Relaxed structures: P-6m2 NbN(10-10) on C2/m Nb2Se(001)

9 cells of NbN(10-10) on 3 of Nb2Se(001), with [1-219] along [1-30]; the film is strained by −0.8% and −4.8% in the plane and +1.6% along its normal. The learned potential PET-MAD placed the film on the substrate, for up to three pairs of terminations. DFT then relaxed up to 6 Å on each side of the interface, with the rest of the substrate held and the rest of the film rigid, and the same atoms of each slab alone.

The interface (45 N, 93 Nb and 24 Se atoms), relaxed in r2SCAN+rVV10:
162
Lattice="-5.1396 -6.9977 0 5.1396 -6.9977 0 0 0 43.2" pbc="T T F"
Se -0.004 -12.761 6.797
Se -1.717 -5.763 6.797
Se 1.709 -5.763 6.797
Nb -1.718 -10.77 7.017
Nb 1.709 -10.77 7.017
Nb -0.004 -3.773 7.017
Se -3.43 -8.759 7.189
Se -0.004 -8.759 7.189
Se 3.423 -8.759 7.189
Nb -3.428 -6.512 8.839
Nb -0.002 -6.512 8.839
Nb 3.424 -6.512 8.839
Nb -0.004 -11.076 9.059
Nb -1.717 -4.078 9.059
Nb 1.71 -4.078 9.059
Nb -1.717 -8.777 9.248
Nb 1.709 -8.777 9.248
Nb -0.004 -1.779 9.248
Nb 0 -13.385 11.165
Nb -1.713 -6.387 11.165
Nb 1.713 -6.387 11.165
Nb -1.713 -11.154 11.357
Nb 1.713 -11.154 11.357
Nb 0 -4.156 11.357
Nb -3.426 -8.759 11.57
Nb 0 -8.759 11.57
Nb 3.426 -8.759 11.57
Se -3.426 -6.427 13.155
Se 0 -6.427 13.155
Se 3.426 -6.427 13.155
Se -1.713 -9.424 13.56
Se 1.713 -9.424 13.56
Se 0 -2.426 13.56
Nb 0 -11.425 13.72
Nb -1.713 -4.428 13.72
Nb 1.713 -4.428 13.72
Nb -1.713 -10.387 16.006
Nb 1.713 -10.387 16.006
Nb 0 -3.39 16.006
Se 0 -12.389 16.167
Se -1.713 -5.391 16.167
Se 1.713 -5.391 16.167
Se -3.426 -8.388 16.572
Se 0 -8.388 16.572
Se 3.426 -8.388 16.572
Nb -3.426 -6.056 18.157
Nb 0 -6.056 18.157
Nb 3.426 -6.056 18.157
Nb 0 -10.659 18.37
Nb -1.713 -3.661 18.37
Nb 1.713 -3.661 18.37
Nb -1.709 -8.428 18.576
Nb 1.709 -8.423 18.576
Nb -0.001 -1.423 18.57
Nb -1.737 -5.974 20.45
Nb -0.016 -12.956 20.501
Nb 1.712 -5.972 20.477
Nb -0.011 -3.733 20.647
Nb -1.706 -10.746 20.672
Nb 1.699 -10.733 20.677
Nb 0 -8.363 20.849
Nb 3.403 -8.351 20.836
Nb -3.436 -8.341 20.817
Se -0.033 -5.981 22.428
Se -3.413 -5.899 22.477
Se 3.427 -5.938 22.504
Se -1.77 -9.072 22.766
Se 1.688 -9.055 22.805
Se 0.006 -2.003 22.764
Nb -1.652 -3.965 23.096
Nb 1.625 -4.038 23.102
Nb -0.024 -11.009 23.325
N 0.699 -12.141 25.232
N 1.899 -4.415 25.185
N -2.019 -3.663 25.211
N -0.83 -9.925 25.291
N -2.651 -7.534 25.419
N 3.626 -6.787 25.416
N -0.383 -6.016 25.427
N 1.359 -8.29 25.456
N 0.23 -2.057 25.498
Nb -1.224 -11.819 26.05
Nb -2.933 -9.466 26.037
Nb -2.35 -5.612 26.032
Nb -0.068 -4.042 26.035
Nb 1.085 -10.257 26.069
Nb 3.369 -8.692 26.069
Nb -0.631 -7.931 26.057
Nb -4.654 -7.138 26.054
Nb 1.634 -6.385 26.058
N -0.071 -11.036 27.79
N 2.227 -9.485 27.796
N -1.78 -8.709 27.782
N 0.495 -7.148 27.808
N -3.506 -6.361 27.78
N 2.77 -5.587 27.786
N -1.22 -4.811 27.776
N 1.08 -3.265 27.781
N -0.645 -0.921 27.814
Nb -0.363 -12.973 28.67
Nb -2.072 -10.645 28.661
Nb 0.215 -9.094 28.672
Nb -3.783 -8.313 28.665
Nb 2.496 -7.534 28.673
Nb -1.504 -6.757 28.662
Nb 0.779 -5.202 28.666
Nb -3.212 -4.427 28.663
Nb -0.924 -2.873 28.67
N 0.783 -12.201 30.39
N -0.93 -9.868 30.39
N 1.355 -8.313 30.39
N -2.643 -7.536 30.39
N 3.639 -6.758 30.39
N -0.359 -5.981 30.39
N 1.926 -4.426 30.39
N -2.072 -3.648 30.39
N 0.212 -2.093 30.39
Nb -1.217 -11.812 31.268
Nb 1.067 -10.257 31.268
Nb -2.93 -9.479 31.268
Nb 3.351 -8.701 31.268
Nb -0.646 -7.924 31.268
Nb -4.643 -7.146 31.268
Nb 1.638 -6.369 31.268
Nb -2.359 -5.591 31.268
Nb -0.075 -4.036 31.268
N -0.076 -11.034 32.99
N 2.209 -9.479 32.99
N -1.789 -8.701 32.99
N 0.495 -7.146 32.99
N -3.502 -6.369 32.99
N 2.78 -5.591 32.99
N -1.218 -4.814 32.99
N 1.067 -3.259 32.99
N -0.647 -0.926 32.99
Nb -0.361 -12.979 33.869
Nb -2.074 -10.646 33.869
Nb 0.211 -9.091 33.869
Nb -3.787 -8.313 33.869
Nb 2.495 -7.536 33.869
Nb -1.503 -6.758 33.869
Nb 0.782 -5.203 33.869
Nb -3.216 -4.426 33.869
Nb -0.932 -2.871 33.869
N 0.782 -12.201 35.561
N -0.932 -9.869 35.561
N 1.353 -8.314 35.561
N -2.645 -7.536 35.561
N 3.637 -6.759 35.561
N -0.36 -5.981 35.561
N 1.924 -4.426 35.561
N -2.074 -3.649 35.561
N 0.211 -2.094 35.561
Nb -1.214 -11.81 36.457
Nb 1.07 -10.255 36.457
Nb -2.927 -9.477 36.457
Nb 3.354 -8.7 36.457
Nb -0.643 -7.922 36.457
Nb -4.64 -7.145 36.457
Nb 1.641 -6.367 36.457
Nb -2.356 -5.59 36.457
Nb -0.072 -4.035 36.457

The strained slab of P-6m2 NbN(10-10) alone (45 N and 45 Nb atoms), relaxed in r2SCAN+rVV10:
90
Lattice="-5.1396 -6.9977 0 5.1396 -6.9977 0 0 0 25.6" pbc="T T F"
N 0.615 -11.806 7.256
N -1.098 -9.473 7.255
N 1.186 -7.918 7.256
N -2.811 -7.141 7.256
N 3.47 -6.364 7.256
N -0.527 -5.586 7.255
N 1.757 -4.031 7.255
N -2.24 -3.253 7.255
N 0.044 -1.698 7.255
Nb -1.384 -11.417 7.896
Nb 0.9 -9.862 7.896
Nb -3.097 -9.084 7.896
Nb 3.185 -8.307 7.896
Nb -0.813 -7.529 7.896
Nb -4.81 -6.752 7.896
Nb 1.471 -5.974 7.896
Nb -2.526 -5.197 7.896
Nb -0.242 -3.642 7.896
N -0.241 -10.639 9.656
N 2.043 -9.084 9.656
N -1.955 -8.307 9.656
N 4.327 -7.529 9.656
N 0.329 -6.752 9.656
N -3.668 -5.974 9.656
N 2.614 -5.197 9.656
N -1.384 -4.419 9.656
N 0.901 -2.864 9.656
Nb -0.527 -12.583 10.535
Nb 1.757 -11.028 10.535
Nb -2.24 -10.251 10.535
Nb 0.044 -8.696 10.535
Nb -3.953 -7.918 10.535
Nb 2.328 -7.141 10.535
Nb -1.669 -6.363 10.535
Nb 0.615 -4.808 10.535
Nb -1.098 -2.475 10.535
N 0.615 -11.804 12.263
N -1.099 -9.472 12.263
N 1.186 -7.917 12.263
N -2.812 -7.139 12.263
N 3.47 -6.362 12.263
N -0.527 -5.584 12.263
N 1.757 -4.029 12.263
N -2.241 -3.252 12.263
N 0.043 -1.696 12.263
Nb -1.386 -11.415 13.141
Nb 0.898 -9.86 13.141
Nb -3.099 -9.082 13.141
Nb 3.183 -8.305 13.141
Nb -0.815 -7.527 13.141
Nb -4.812 -6.75 13.141
Nb 1.47 -5.972 13.141
Nb -2.528 -5.195 13.141
Nb -0.244 -3.64 13.141
N -0.244 -10.637 14.863
N 2.04 -9.082 14.863
N -1.958 -8.305 14.863
N 4.324 -7.527 14.863
N 0.327 -6.75 14.863
N -3.671 -5.972 14.863
N 2.611 -5.195 14.863
N -1.386 -4.417 14.863
N 0.898 -2.862 14.863
Nb -0.529 -12.582 15.742
Nb 1.755 -11.027 15.742
Nb -2.243 -10.249 15.742
Nb 0.042 -8.694 15.742
Nb -3.956 -7.917 15.742
Nb 2.326 -7.139 15.742
Nb -1.671 -6.362 15.742
Nb 0.613 -4.807 15.742
Nb -1.1 -2.474 15.742
N 0.613 -11.805 17.434
N -1.1 -9.473 17.434
N 1.184 -7.917 17.434
N -2.813 -7.14 17.434
N 3.468 -6.362 17.434
N -0.529 -5.585 17.434
N 1.755 -4.03 17.434
N -2.242 -3.252 17.434
N 0.042 -1.697 17.434
Nb -1.383 -11.413 18.33
Nb 0.901 -9.858 18.33
Nb -3.096 -9.081 18.33
Nb 3.186 -8.303 18.33
Nb -0.812 -7.526 18.33
Nb -4.809 -6.748 18.33
Nb 1.472 -5.971 18.33
Nb -2.525 -5.193 18.33
Nb -0.241 -3.638 18.33
